Relaxed structures from a DFT study of Ti(NMe2)4 adsorbed on Mo(110), with half a layer of O in threefold hollows (2×1)

They can include metastable forms and reference structures, such as a clean host or a free molecule. Learned potentials proposed many of the starting structures, and made any amorphous part.

A slab (C8H24Mo64N4O8Ti), relaxed in r2SCAN+rVV10 with the first 32 atoms held:
109
Lattice="10.8912 0 0 -3.6304 10.2683 0 0 0 32" pbc="T T F"
Mo 0.908 1.284 5
Mo 3.63 1.284 5
Mo 6.353 1.284 5
Mo 9.076 1.284 5
Mo 0 3.851 5
Mo 2.723 3.851 5
Mo 5.446 3.851 5
Mo 8.168 3.851 5
Mo -0.908 6.418 5
Mo 1.815 6.418 5
Mo 4.538 6.418 5
Mo 7.261 6.418 5
Mo -1.815 8.985 5
Mo 0.908 8.985 5
Mo 3.63 8.985 5
Mo 6.353 8.985 5
Mo 0 0 7.223
Mo 2.723 0 7.223
Mo 5.446 0 7.223
Mo 8.168 0 7.223
Mo -0.908 2.567 7.223
Mo 1.815 2.567 7.223
Mo 4.538 2.567 7.223
Mo 7.261 2.567 7.223
Mo -1.815 5.134 7.223
Mo 0.908 5.134 7.223
Mo 3.63 5.134 7.223
Mo 6.353 5.134 7.223
Mo -2.723 7.701 7.223
Mo 0 7.701 7.223
Mo 2.723 7.701 7.223
Mo 5.446 7.701 7.223
Mo 3.615 1.302 9.413
Mo 9.062 1.296 9.448
Mo 2.707 3.872 9.423
Mo 8.149 3.86 9.425
Mo 1.798 6.438 9.443
Mo 7.242 6.422 9.415
Mo 0.909 8.982 9.437
Mo 6.323 9.011 9.436
Mo 0.907 1.295 9.481
Mo 6.367 1.279 9.488
Mo -0.006 3.86 9.474
Mo 5.44 3.852 9.482
Mo -0.914 6.426 9.48
Mo 4.519 6.441 9.486
Mo -1.827 9 9.468
Mo 3.625 8.983 9.485
Mo 5.344 0.089 11.574
Mo 10.837 0.076 11.637
Mo 4.444 2.651 11.62
Mo 9.882 2.683 11.614
Mo 3.511 5.239 11.604
Mo 8.959 5.192 11.633
Mo 8.035 7.766 11.598
Mo 7.269 2.501 11.706
Mo 1.855 2.556 11.675
Mo 0.913 5.121 11.677
Mo 6.373 5.079 11.688
Mo -0.017 7.668 11.671
Mo 5.465 7.661 11.663
Mo -0.873 10.251 11.662
Mo 8.307 0.023 11.827
Mo 2.556 7.771 11.825
O 1.36 0.953 12.812
O 0.44 3.494 12.805
O 5.862 3.462 12.829
O -0.536 6.044 12.817
O 4.976 6.025 12.805
O -1.452 8.622 12.772
O 6.721 0.78 12.921
O 4.147 8.559 12.933
N 9.072 0.19 14.086
N 1.931 8.106 14.064
H 6.631 8.701 14.216
H 10.113 2.04 14.269
H 8.33 2.166 14.334
H 1.422 6.059 14.345
H 3.174 6.389 14.303
H 0.342 9.501 14.305
H 4.745 1.158 14.38
H -3.354 10.209 14.411
C 9.19 1.554 14.614
C 2.207 6.773 14.63
H -0.12 7.825 14.61
Ti 3.539 9.571 14.629
C 6.588 9.71 14.628
C 0.689 8.554 14.717
H 5.351 7.203 14.87
H 5.471 2.532 15.204
C 5.183 1.479 15.326
N 6.321 0.663 15.697
H 9.247 1.536 15.71
H 2.217 6.82 15.726
H 6.498 9.631 15.718
H 0.877 8.695 15.79
C 5.053 7.337 15.908
H 4.4 1.423 16.096
N 4.124 8.445 16.07
H 4.584 6.398 16.231
H 5.954 7.478 16.52
H 7.191 2.252 16.768
C 6.914 1.197 16.909
H 7.809 0.648 17.197
C 3.577 8.415 17.413
H 2.759 9.122 17.526
H 3.193 7.412 17.645
H 6.204 1.16 17.749
H 4.347 8.64 18.166

A slab (C8H24Mo64N4O8Ti), relaxed in r2SCAN+rVV10 with the first 32 atoms held:
109
Lattice="10.8912 0 0 -3.6304 10.2683 0 0 0 32" pbc="T T F"
Mo 0.908 1.284 5
Mo 3.63 1.284 5
Mo 6.353 1.284 5
Mo 9.076 1.284 5
Mo 0 3.851 5
Mo 2.723 3.851 5
Mo 5.446 3.851 5
Mo 8.168 3.851 5
Mo -0.908 6.418 5
Mo 1.815 6.418 5
Mo 4.538 6.418 5
Mo 7.261 6.418 5
Mo -1.815 8.985 5
Mo 0.908 8.985 5
Mo 3.63 8.985 5
Mo 6.353 8.985 5
Mo 0 0 7.223
Mo 2.723 0 7.223
Mo 5.446 0 7.223
Mo 8.168 0 7.223
Mo -0.908 2.567 7.223
Mo 1.815 2.567 7.223
Mo 4.538 2.567 7.223
Mo 7.261 2.567 7.223
Mo -1.815 5.134 7.223
Mo 0.908 5.134 7.223
Mo 3.63 5.134 7.223
Mo 6.353 5.134 7.223
Mo -2.723 7.701 7.223
Mo 0 7.701 7.223
Mo 2.723 7.701 7.223
Mo 5.446 7.701 7.223
Mo 3.61 1.294 9.417
Mo 9.053 1.291 9.415
Mo 2.717 3.871 9.434
Mo 8.135 3.875 9.434
Mo 1.824 6.42 9.44
Mo 0.893 9.01 9.414
Mo 6.334 9.002 9.418
Mo 0.902 1.288 9.474
Mo 6.345 1.294 9.485
Mo -0.017 3.869 9.465
Mo 5.417 3.87 9.501
Mo -0.896 6.43 9.476
Mo 4.556 6.415 9.512
Mo 7.258 6.413 9.462
Mo -1.823 8.995 9.469
Mo 3.621 8.993 9.479
Mo 5.335 0.083 11.62
Mo 10.787 0.054 11.635
Mo 9.828 2.63 11.574
Mo 4.41 2.689 11.637
Mo 2.612 7.804 11.596
Mo 8.065 7.826 11.604
Mo 1.794 2.518 11.658
Mo 7.23 2.528 11.686
Mo 0.907 5.095 11.666
Mo 8.995 5.153 11.731
Mo 5.438 7.641 11.683
Mo 0.02 7.666 11.657
Mo 4.56 10.238 11.687
Mo -0.873 10.253 11.674
Mo 3.446 5.136 11.81
Mo 6.451 5.146 11.803
O 1.3 0.899 12.813
O 6.757 0.896 12.82
O 0.341 3.436 12.76
O -1.349 8.638 12.794
O 4.068 8.625 12.805
O 5.805 3.468 12.942
O -0.403 6.067 12.852
O 5.049 6.045 13.011
N 7.878 5.274 13.539
H 7.507 7.357 13.808
H 8.019 3.197 14.046
N 2.775 5.097 14.114
H 3.708 2.026 14.158
H 3.096 7.198 14.229
C 7.99 6.506 14.32
H 1.389 6.684 14.328
Ti 4.763 4.617 14.448
H 2.022 3.134 14.511
C 8.23 4.184 14.464
H -1.856 6.763 14.509
C 2.419 6.438 14.613
H 9.298 4.225 14.712
H 5.432 7.652 14.707
H 5.073 1.095 14.781
H 0.874 4.434 14.791
C 1.927 4.155 14.871
C 4.309 1.836 15.058
H 7.459 6.394 15.267
H 7.659 4.287 15.393
N 4.912 3.051 15.566
H 2.476 6.463 15.708
C 5.252 7.352 15.736
H 3.629 1.384 15.794
H 2.216 4.187 15.929
N 5.054 5.918 15.857
H 4.367 7.896 16.091
H 6.642 2.041 16.213
H 6.097 7.688 16.354
C 5.871 2.723 16.599
H 6.363 3.616 16.982
C 4.743 5.628 17.251
H 5.382 2.216 17.444
H 4.426 4.599 17.388
H 3.929 6.282 17.597
H 5.605 5.828 17.904

A slab (C8H24Mo64N4O8Ti), relaxed in r2SCAN+rVV10 with the first 32 atoms held:
109
Lattice="10.8912 0 0 -3.6304 10.2683 0 0 0 32" pbc="T T F"
Mo 0.908 1.284 5
Mo 3.63 1.284 5
Mo 6.353 1.284 5
Mo 9.076 1.284 5
Mo 0 3.851 5
Mo 2.723 3.851 5
Mo 5.446 3.851 5
Mo 8.168 3.851 5
Mo -0.908 6.418 5
Mo 1.815 6.418 5
Mo 4.538 6.418 5
Mo 7.261 6.418 5
Mo -1.815 8.985 5
Mo 0.908 8.985 5
Mo 3.63 8.985 5
Mo 6.353 8.985 5
Mo 0 0 7.223
Mo 2.723 0 7.223
Mo 5.446 0 7.223
Mo 8.168 0 7.223
Mo -0.908 2.567 7.223
Mo 1.815 2.567 7.223
Mo 4.538 2.567 7.223
Mo 7.261 2.567 7.223
Mo -1.815 5.134 7.223
Mo 0.908 5.134 7.223
Mo 3.63 5.134 7.223
Mo 6.353 5.134 7.223
Mo -2.723 7.701 7.223
Mo 0 7.701 7.223
Mo 2.723 7.701 7.223
Mo 5.446 7.701 7.223
Mo 3.614 1.311 9.415
Mo 9.059 1.299 9.413
Mo 2.704 3.865 9.422
Mo 8.145 3.859 9.412
Mo 1.812 6.436 9.434
Mo 7.222 6.443 9.437
Mo 0.919 8.988 9.439
Mo 0.901 1.294 9.468
Mo 6.346 1.29 9.476
Mo -0.004 3.855 9.474
Mo 5.435 3.864 9.487
Mo -0.923 6.436 9.461
Mo 4.511 6.437 9.506
Mo -1.804 8.998 9.474
Mo 3.65 8.98 9.514
Mo 6.351 8.981 9.462
Mo 5.334 0.108 11.591
Mo 10.787 0.12 11.602
Mo 4.429 2.647 11.615
Mo 9.884 2.62 11.63
Mo 8.917 5.195 11.565
Mo 7.292 2.534 11.676
Mo 1.853 2.553 11.681
Mo 0.898 5.086 11.671
Mo 6.322 5.095 11.696
Mo 3.502 5.276 11.651
Mo -0.004 7.661 11.651
Mo 8.087 7.72 11.726
Mo -0.886 10.233 11.653
Mo 4.536 10.204 11.684
Mo 2.542 7.702 11.82
Mo 5.537 7.698 11.826
O -0.575 5.997 12.744
O 1.377 0.937 12.793
O 6.802 0.927 12.799
O 0.384 3.464 12.813
O 5.867 3.451 12.807
O -1.304 8.63 12.845
O 4.9 6.014 13.021
O 4.123 8.623 13.007
N 6.98 7.849 13.533
H 6.545 9.921 13.798
H 7.248 5.778 14.009
N 1.918 7.712 14.111
H 2.241 9.819 14.194
C 7.088 9.094 14.293
H 0.542 9.304 14.334
H 4.603 4.108 14.385
Ti 3.902 7.142 14.439
H -2.759 9.386 14.43
H 1.139 5.771 14.535
C 7.332 6.767 14.468
H -0.049 7.084 14.603
C 1.578 9.06 14.599
C 0.986 6.813 14.814
H 8.368 6.889 14.806
H 4.095 10.172 14.905
H 3.046 3.619 15.089
C 3.969 4.195 15.26
H 6.676 6.789 15.346
H 6.606 8.978 15.261
N 3.672 5.583 15.564
H 1.655 9.098 15.694
H 1.137 6.92 15.891
N 4.473 8.324 15.872
C 4.349 9.775 15.885
H 4.492 3.722 16.104
H 5.289 10.246 16.204
H 3.58 10.097 16.601
H 2.09 5.062 16.857
C 3.024 5.641 16.862
H 5.238 6.825 17.145
C 5.095 7.902 17.115
H 2.792 6.665 17.153
H 6.078 8.38 17.241
H 3.669 5.201 17.636
H 4.49 8.201 17.984

A slab (C8H24Mo64N4O8Ti), relaxed in rev-vdW-DF2 with the first 32 atoms held:
109
Lattice="10.9054 0 0 -3.6351 10.2817 0 0 0 32.0416" pbc="T T F"
Mo 0.909 1.286 5.007
Mo 3.635 1.286 5.007
Mo 6.361 1.286 5.007
Mo 9.088 1.286 5.007
Mo 0 3.856 5.007
Mo 2.727 3.856 5.007
Mo 5.453 3.856 5.007
Mo 8.179 3.856 5.007
Mo -0.909 6.426 5.007
Mo 1.817 6.426 5.007
Mo 4.544 6.426 5.007
Mo 7.27 6.426 5.007
Mo -1.817 8.997 5.007
Mo 0.909 8.997 5.007
Mo 3.635 8.997 5.007
Mo 6.361 8.997 5.007
Mo 0 0 7.232
Mo 2.727 0 7.232
Mo 5.453 0 7.232
Mo 8.179 0 7.232
Mo -0.909 2.57 7.232
Mo 1.817 2.57 7.232
Mo 4.544 2.57 7.232
Mo 7.27 2.57 7.232
Mo -1.817 5.141 7.232
Mo 0.909 5.141 7.232
Mo 3.635 5.141 7.232
Mo 6.361 5.141 7.232
Mo -2.727 7.711 7.232
Mo 0 7.711 7.232
Mo 2.727 7.711 7.232
Mo 5.453 7.711 7.232
Mo 3.619 1.304 9.424
Mo 2.71 3.878 9.434
Mo 8.158 3.866 9.437
Mo 7.248 6.432 9.426
Mo 0.91 8.991 9.447
Mo 6.328 9.026 9.448
Mo 0.908 1.298 9.489
Mo 6.375 1.28 9.498
Mo 9.069 1.299 9.46
Mo -0.007 3.866 9.486
Mo 5.445 3.857 9.493
Mo -0.918 6.433 9.491
Mo 1.8 6.449 9.455
Mo 4.523 6.45 9.498
Mo -1.83 9.011 9.48
Mo 3.629 8.997 9.499
Mo 5.354 0.088 11.591
Mo 10.851 0.091 11.64
Mo 4.446 2.663 11.63
Mo 9.894 2.689 11.629
Mo 8.963 5.207 11.647
Mo 3.512 5.254 11.623
Mo 8.042 7.78 11.614
Mo 7.269 2.506 11.717
Mo 1.852 2.567 11.685
Mo 0.904 5.13 11.687
Mo 6.371 5.094 11.698
Mo -0.027 7.68 11.681
Mo 5.461 7.682 11.676
Mo -0.877 10.267 11.671
Mo 2.552 7.783 11.85
Mo 8.31 0.031 11.858
O 1.37 0.954 12.829
O 0.442 3.497 12.832
O 4.987 6.04 12.832
O -0.535 6.052 12.839
O -1.452 8.634 12.796
O 6.716 0.792 12.947
O 5.872 3.471 12.852
O 4.145 8.578 12.961
N 9.055 0.211 14.136
N 1.938 8.064 14.107
H 6.665 8.76 14.241
H 10.061 2.093 14.309
H 3.205 6.351 14.346
H 0.33 9.451 14.341
H 4.689 1.103 14.395
H 8.263 2.18 14.38
H 1.444 6.001 14.374
H 0.262 0.023 14.454
H -0.123 7.757 14.641
C 9.143 1.583 14.661
C 2.226 6.727 14.67
Ti 3.526 9.57 14.675
C 6.591 9.771 14.668
C 0.684 8.5 14.755
H 5.396 7.233 14.903
H 5.383 2.503 15.234
C 5.115 1.435 15.352
N 6.27 0.643 15.735
H 9.206 1.568 15.766
H 2.224 6.77 15.775
H 0.865 8.638 15.839
H 6.507 9.679 15.767
C 5.091 7.354 15.949
H 4.318 1.362 16.12
N 4.133 8.442 16.118
H 4.642 6.395 16.269
H 5.994 7.515 16.569
H 7.092 2.26 16.822
C 6.843 1.189 16.957
H 7.76 0.662 17.25
C 3.59 8.402 17.468
H 2.747 9.091 17.584
H 3.231 7.382 17.706
H 6.125 1.127 17.799
H 4.363 8.651 18.223

A slab (C8H24Mo64N4O8Ti), relaxed in vdW-DF2 with the first 32 atoms held:
109
Lattice="11.1831 0 0 -3.7277 10.5435 0 0 0 32.8576" pbc="T T F"
Mo 0.932 1.318 5.134
Mo 3.727 1.318 5.134
Mo 6.523 1.318 5.134
Mo 9.319 1.318 5.134
Mo 0 3.954 5.134
Mo 2.796 3.954 5.134
Mo 5.592 3.954 5.134
Mo 8.387 3.954 5.134
Mo -0.932 6.59 5.134
Mo 1.864 6.59 5.134
Mo 4.66 6.59 5.134
Mo 7.456 6.59 5.134
Mo -1.864 9.226 5.134
Mo 0.932 9.226 5.134
Mo 3.727 9.226 5.134
Mo 6.523 9.226 5.134
Mo 0 0 7.417
Mo 2.796 0 7.417
Mo 5.592 0 7.417
Mo 8.387 0 7.417
Mo -0.932 2.636 7.417
Mo 1.864 2.636 7.417
Mo 4.66 2.636 7.417
Mo 7.456 2.636 7.417
Mo -1.864 5.272 7.417
Mo 0.932 5.272 7.417
Mo 3.727 5.272 7.417
Mo 6.523 5.272 7.417
Mo -2.796 7.907 7.417
Mo 0 7.907 7.417
Mo 2.796 7.907 7.417
Mo 5.592 7.907 7.417
Mo 0.936 1.331 9.729
Mo 3.711 1.333 9.667
Mo 6.539 1.314 9.736
Mo 9.299 1.334 9.7
Mo -0.006 3.962 9.725
Mo 2.78 3.972 9.676
Mo 5.583 3.958 9.736
Mo 8.364 3.968 9.67
Mo -0.94 6.597 9.733
Mo 1.845 6.61 9.693
Mo 4.637 6.623 9.741
Mo 7.428 6.604 9.673
Mo -1.871 9.237 9.723
Mo 0.947 9.214 9.697
Mo 3.727 9.228 9.747
Mo 6.487 9.259 9.691
Mo 5.487 0.082 11.888
Mo 11.123 0.092 11.932
Mo 4.545 2.718 11.929
Mo 10.13 2.759 11.919
Mo 9.167 5.332 11.939
Mo 3.574 5.397 11.912
Mo 8.23 7.99 11.923
Mo 1.924 2.611 11.996
Mo 7.476 2.586 12.001
Mo 0.929 5.227 11.986
Mo 6.536 5.225 11.998
Mo -0.014 7.845 11.977
Mo 5.611 7.885 11.988
Mo -0.873 10.507 11.976
Mo 8.564 0.035 12.193
Mo 2.575 7.899 12.23
O 1.402 0.952 13.127
O 0.437 3.551 13.133
O 5.999 3.555 13.143
O -0.567 6.171 13.134
O 5.113 6.198 13.132
O -1.464 8.836 13.105
O 6.9 0.896 13.161
O 4.213 8.825 13.296
N 2.123 7.942 14.615
N 9.242 0.162 14.677
H 6.987 9.145 14.727
H 4.938 0.645 14.809
H 10.019 2.157 14.828
H 1.658 5.853 14.835
H 3.399 6.223 14.838
H 0.442 9.261 14.821
H 0.197 0.226 14.927
H 8.244 2.033 14.949
H 0.047 7.556 15.045
C 9.186 1.553 15.21
C 2.42 6.574 15.158
H 5.906 7.296 15.206
C 0.807 8.322 15.224
Ti 3.8 9.408 15.211
C 6.804 10.125 15.168
H 5.606 2.04 15.652
C 5.325 0.984 15.766
N 6.478 0.176 16.195
H 9.28 1.551 16.305
H 2.399 6.59 16.256
C 5.619 7.264 16.254
H 0.924 8.435 16.311
H 6.774 10.008 16.261
H 4.515 0.917 16.505
H 5.262 6.247 16.465
N 4.565 8.254 16.557
H 6.511 7.446 16.87
C 6.958 0.67 17.503
H 7.121 1.755 17.463
H 7.899 0.204 17.791
C 4.084 8.084 17.94
H 3.834 7.032 18.126
H 3.19 8.676 18.124
H 6.217 0.474 18.291
H 4.856 8.374 18.666

A slab (C8H24Mo64N4O8Ti), relaxed in rev-vdW-DF2 with the first 32 atoms held:
109
Lattice="10.9054 0 0 -3.6351 10.2817 0 0 0 32.0416" pbc="T T F"
Mo 0.909 1.286 5.007
Mo 3.635 1.286 5.007
Mo 6.361 1.286 5.007
Mo 9.088 1.286 5.007
Mo 0 3.856 5.007
Mo 2.727 3.856 5.007
Mo 5.453 3.856 5.007
Mo 8.179 3.856 5.007
Mo -0.909 6.426 5.007
Mo 1.817 6.426 5.007
Mo 4.544 6.426 5.007
Mo 7.27 6.426 5.007
Mo -1.817 8.997 5.007
Mo 0.909 8.997 5.007
Mo 3.635 8.997 5.007
Mo 6.361 8.997 5.007
Mo 0 0 7.232
Mo 2.727 0 7.232
Mo 5.453 0 7.232
Mo 8.179 0 7.232
Mo -0.909 2.57 7.232
Mo 1.817 2.57 7.232
Mo 4.544 2.57 7.232
Mo 7.27 2.57 7.232
Mo -1.817 5.141 7.232
Mo 0.909 5.141 7.232
Mo 3.635 5.141 7.232
Mo 6.361 5.141 7.232
Mo -2.727 7.711 7.232
Mo 0 7.711 7.232
Mo 2.727 7.711 7.232
Mo 5.453 7.711 7.232
Mo 3.618 1.314 9.425
Mo 9.069 1.301 9.425
Mo 2.706 3.871 9.433
Mo 8.153 3.865 9.422
Mo 1.815 6.445 9.447
Mo 7.228 6.454 9.449
Mo 0.921 8.999 9.449
Mo 0.902 1.297 9.48
Mo 6.354 1.292 9.486
Mo -0.005 3.861 9.485
Mo 5.44 3.869 9.499
Mo -0.926 6.445 9.472
Mo 4.518 6.448 9.519
Mo -1.808 9.011 9.48
Mo 3.653 8.987 9.529
Mo 6.357 8.993 9.475
Mo 5.342 0.11 11.601
Mo 10.803 0.125 11.615
Mo 9.892 2.634 11.644
Mo 4.43 2.656 11.63
Mo 8.927 5.203 11.583
Mo 7.291 2.542 11.685
Mo 1.846 2.56 11.692
Mo 0.893 5.098 11.682
Mo 6.322 5.107 11.707
Mo 3.503 5.285 11.67
Mo -0.011 7.673 11.658
Mo 8.095 7.744 11.733
Mo 4.536 10.22 11.699
Mo -0.892 10.252 11.662
Mo 5.534 7.713 11.848
Mo 2.544 7.713 11.856
O 1.382 0.938 12.817
O 6.811 0.93 12.823
O 0.391 3.47 12.838
O 5.877 3.457 12.83
O -0.573 6.008 12.766
O -1.301 8.643 12.863
O 4.905 6.023 13.041
O 4.127 8.646 13.039
N 6.996 7.855 13.554
H 6.567 9.938 13.819
H 7.277 5.773 14.013
N 1.919 7.715 14.159
H 2.205 9.838 14.234
C 7.1 9.101 14.323
H 0.504 9.289 14.377
H 4.773 4.157 14.481
C 7.34 6.763 14.489
Ti 3.913 7.162 14.482
H -2.752 9.388 14.475
H 1.171 5.749 14.57
H -0.053 7.047 14.632
C 1.552 9.063 14.645
C 0.994 6.794 14.852
H 8.377 6.895 14.85
H 4.067 10.206 14.936
H 3.252 3.568 15.213
H 6.603 8.983 15.293
C 4.133 4.226 15.363
H 6.663 6.768 15.362
N 3.727 5.598 15.627
H 1.628 9.104 15.748
H 1.132 6.903 15.94
N 4.473 8.36 15.921
C 4.338 9.815 15.922
H 8.921 0.02 16.229
H 4.696 3.817 16.227
H 3.57 10.139 16.651
H 2.135 5.02 16.902
C 3.051 5.643 16.917
H 2.768 6.666 17.195
H 5.259 6.87 17.21
C 5.091 7.952 17.176
H 6.071 8.454 17.314
H 3.703 5.235 17.714
H 4.467 8.242 18.045

A slab (C8H24Mo64N4O8Ti), relaxed in vdW-DF2 with the first 32 atoms held:
109
Lattice="11.1831 0 0 -3.7277 10.5435 0 0 0 32.8576" pbc="T T F"
Mo 0.932 1.318 5.134
Mo 3.727 1.318 5.134
Mo 6.523 1.318 5.134
Mo 9.319 1.318 5.134
Mo 0 3.954 5.134
Mo 2.796 3.954 5.134
Mo 5.592 3.954 5.134
Mo 8.387 3.954 5.134
Mo -0.932 6.59 5.134
Mo 1.864 6.59 5.134
Mo 4.66 6.59 5.134
Mo 7.456 6.59 5.134
Mo -1.864 9.226 5.134
Mo 0.932 9.226 5.134
Mo 3.727 9.226 5.134
Mo 6.523 9.226 5.134
Mo 0 0 7.417
Mo 2.796 0 7.417
Mo 5.592 0 7.417
Mo 8.387 0 7.417
Mo -0.932 2.636 7.417
Mo 1.864 2.636 7.417
Mo 4.66 2.636 7.417
Mo 7.456 2.636 7.417
Mo -1.864 5.272 7.417
Mo 0.932 5.272 7.417
Mo 3.727 5.272 7.417
Mo 6.523 5.272 7.417
Mo -2.796 7.907 7.417
Mo 0 7.907 7.417
Mo 2.796 7.907 7.417
Mo 5.592 7.907 7.417
Mo 0.925 1.332 9.717
Mo 3.708 1.349 9.662
Mo 6.519 1.328 9.73
Mo 9.293 1.337 9.66
Mo -0.002 3.958 9.73
Mo 2.775 3.966 9.671
Mo 5.583 3.966 9.742
Mo 8.363 3.964 9.671
Mo -0.951 6.614 9.713
Mo 1.862 6.61 9.686
Mo 7.411 6.623 9.693
Mo -1.848 9.24 9.725
Mo 0.949 9.229 9.687
Mo 6.526 9.218 9.724
Mo 4.634 6.612 9.769
Mo 3.754 9.214 9.784
Mo 5.468 0.114 11.889
Mo 11.064 0.151 11.89
Mo 4.528 2.715 11.931
Mo 9.132 5.353 11.875
Mo 0.013 7.856 11.948
Mo 1.913 2.613 11.996
Mo 7.492 2.591 11.998
Mo 10.13 2.681 11.952
Mo 0.934 5.21 11.977
Mo 6.489 5.229 12.008
Mo 3.573 5.407 11.962
Mo -0.893 10.5 11.959
Mo 4.674 10.467 12.005
Mo 2.592 7.897 12.147
Mo 8.295 7.917 12.07
Mo 5.719 7.91 12.171
O 1.415 0.943 13.11
O 6.975 0.926 13.128
O 0.382 3.545 13.134
O 6.015 3.54 13.131
O -0.573 6.153 13.062
O -1.311 8.861 13.162
O 4.979 6.201 13.356
O 4.227 8.83 13.355
N 7.225 8.018 13.981
H 6.886 10.114 14.302
H 7.416 5.918 14.439
N 2.038 7.811 14.658
H 2.149 9.957 14.722
C 7.391 9.268 14.78
C 7.568 6.89 14.907
Ti 4.079 7.407 14.922
H 0.512 9.29 14.885
H -2.735 9.515 14.898
H 5.234 4.46 14.977
H 1.398 5.788 14.988
H 0.095 6.983 15.012
C 1.564 9.147 15.148
H 8.621 6.958 15.207
H 4.119 10.459 15.247
C 1.132 6.8 15.29
H 3.849 3.724 15.797
H 6.95 6.932 15.811
H 6.938 9.145 15.761
C 4.637 4.49 15.878
N 4.051 5.824 16.096
H 1.65 9.199 16.241
C 4.46 10.154 16.23
N 4.618 8.684 16.328
H 9.141 0.118 16.433
H 1.202 6.878 16.379
H 5.273 4.211 16.732
H 3.738 10.513 16.977
H 2.524 5.103 17.39
C 3.35 5.827 17.396
H 2.944 6.809 17.633
C 5.226 8.363 17.634
H 5.468 7.307 17.709
H 6.152 8.936 17.782
H 4.034 5.534 18.204
H 4.551 8.632 18.46
